Relaxed surfaces of AgCd2InS4 (Pmn21)

Miller indices refer to the conventional cell with roughly a = 8.3 Å, b = 7.2 Å, c = 6.8 Å. A slab's termination, or an adsorbate's site, needn't be the most stable one. Unless it was free, the lattice is the bulk crystal's, which may come from another functional.

A (110) slab (4 Ag, 8 Cd, 4 In and 16 S atoms), relaxed in r2SCAN:
32
Lattice="6.7548 0 0 0 10.9568 0 0 0 24.2787" pbc="T T F"
S 2.58 10.351 7.142
S 5.883 7.596 7.577
Ag 0.277 9.769 7.775
Cd 3.597 8.33 8.07
S 2.54 3.171 8.451
In 3.288 0.874 8.94
S 5.805 0.772 8.975
Cd 0.194 2.962 9.148
S 2.409 6.94 9.804
In 6.687 7.001 9.794
Cd 3.33 4.641 10.352
S 5.869 4.74 10.474
S 2.497 0.056 11.176
Cd 6.692 10.859 11.221
Ag 3.313 8.609 11.51
S 5.876 8.499 11.618
S 2.498 3.933 12.661
Ag 6.691 3.822 12.769
S 5.874 1.419 13.103
Cd 3.314 1.573 13.058
S 2.491 7.692 13.805
Cd 6.707 7.791 13.927
In 3.309 5.431 14.485
S 5.786 5.492 14.475
Cd 3.571 9.47 15.13
In 6.666 0.601 15.338
S 2.428 0.703 15.303
S 5.917 9.261 15.827
Cd 0.219 4.102 16.209
Ag 3.654 2.663 16.504
S 2.506 4.836 16.701
S 5.957 2.081 17.137

A (120) slab (8 Ag, 16 Cd, 8 In and 32 S atoms), relaxed in r2SCAN:
64
Lattice="6.7548 0 0 0 18.1062 0 0 0 28.5768" pbc="T T F"
S 5.904 4.566 7.091
S 2.605 7.324 7.47
Cd 3.628 5.119 7.781
Ag 0.322 6.55 7.909
S 5.948 0.821 8.682
In 6.649 3.145 8.934
S 2.396 3.231 8.943
Cd 3.671 1.157 9.431
S 5.821 8.118 9.609
In 3.303 8.198 9.63
S 2.55 10.532 9.902
S 5.958 15.091 10.316
Cd 0.194 10.136 10.49
Ag 6.581 17.531 10.694
S 2.444 17.688 10.963
S 5.877 4.145 11.132
Ag 3.302 4.244 11.129
Cd 3.69 15.526 11.063
Cd 6.697 6.518 11.406
S 2.503 6.682 11.464
Cd 3.357 11.391 12.138
S 5.897 11.523 12.242
S 2.449 13.768 12.331
In 6.727 13.891 12.279
S 5.775 0.448 12.966
In 3.298 0.544 13.113
Cd 6.682 2.813 13.137
S 2.491 2.87 13.203
S 5.88 7.534 13.634
Cd 3.313 7.575 13.695
Ag 6.742 9.914 14.094
S 2.548 9.975 14.102
Ag 3.364 14.823 14.482
S 5.926 14.762 14.475
S 2.503 17.203 14.943
Cd 6.691 17.162 14.882
Cd 3.304 3.817 15.44
S 5.868 3.761 15.374
In 6.675 6.087 15.463
S 2.397 6.182 15.611
S 5.826 10.969 16.246
In 3.35 10.846 16.298
S 2.519 13.214 16.335
Cd 6.734 13.346 16.439
S 5.88 18.054 17.113
Cd 3.32 0.113 17.171
Ag 6.68 2.387 17.448
S 2.5 2.486 17.444
Cd 0.312 9.21 17.514
S 5.821 7.049 17.614
Ag 3.203 7.206 17.883
Cd 3.571 14.601 18.086
S 2.581 9.646 18.261
S 5.928 14.204 18.675
In 6.681 16.538 18.946
S 2.443 16.619 18.968
Cd 0.294 5.473 19.146
S 5.773 3.4 19.634
In 3.271 3.485 19.643
S 2.571 5.809 19.895
Ag 3.699 0.08 20.668
Cd 0.25 1.512 20.796
S 5.983 17.413 21.106
S 2.527 2.065 21.486

A (010) slab (4 Ag, 8 Cd, 4 In and 16 S atoms), relaxed in r2SCAN:
32
Lattice="6.7548 0 0 0 8.3223 0 0 0 26.2481" pbc="T T F"
S 6.002 2.125 7.024
S 6.002 6.197 7.024
Cd 3.725 2.05 7.838
Cd 3.725 6.272 7.838
S 2.442 4.161 8.239
In 6.692 4.161 8.188
Ag 6.607 0 8.274
S 2.471 0 8.555
S 5.915 4.161 10.594
Ag 3.355 4.161 10.65
S 5.77 0 10.763
In 3.292 0 10.92
Cd 6.679 2.098 11.863
Cd 6.679 6.224 11.863
S 2.487 2.083 11.958
S 2.487 6.239 11.958
S 5.864 2.078 14.29
S 5.864 6.244 14.29
Cd 3.302 2.063 14.385
Cd 3.302 6.259 14.385
In 6.669 4.161 15.328
S 2.393 4.161 15.486
Ag 6.732 0 15.598
S 2.538 0 15.654
S 5.848 4.161 17.693
S 5.82 0 18.009
Ag 3.229 4.161 17.974
In 3.314 0 18.061
Cd 0.347 2.111 18.41
Cd 0.347 6.212 18.41
S 2.624 2.036 19.224
S 2.624 6.286 19.224

A (100) slab (4 Ag, 8 Cd, 4 In and 16 S atoms), relaxed in r2SCAN with the first 16 atoms held:
32
Lattice="6.7548 0 0 0 7.1269 0 0 0 29.0018" pbc="T T F"
Cd -0.001 2.361 11.411
S 2.551 2.355 11.361
Cd 3.377 4.766 11.387
S 5.929 4.772 11.437
S 5.942 1.117 13.48
Ag 3.379 1.158 13.48
S 2.471 5.882 13.48
In 6.748 5.904 13.48
Cd -0.001 2.361 15.548
S 5.929 4.772 15.522
S 2.551 2.355 15.598
Cd 3.377 4.766 15.572
In 3.371 1.223 17.641
S 5.849 1.244 17.641
Ag 0.002 5.969 17.641
S 2.565 6.01 17.641
S 5.992 4.982 6.88
S 2.573 2.374 7.287
Cd 3.747 4.557 7.67
Cd 0.185 2.932 7.766
Ag 6.649 5.822 9.16
In 3.383 1.219 9.308
S 5.88 1.229 9.305
S 2.523 6.014 9.327
S 2.542 2.33 19.687
S 5.883 4.752 19.726
Cd 6.73 2.359 19.776
Cd 3.319 4.775 19.77
Ag 3.611 0.642 21.284
In 0.258 6.264 21.278
S 5.959 1.186 21.872
S 2.463 5.681 21.958
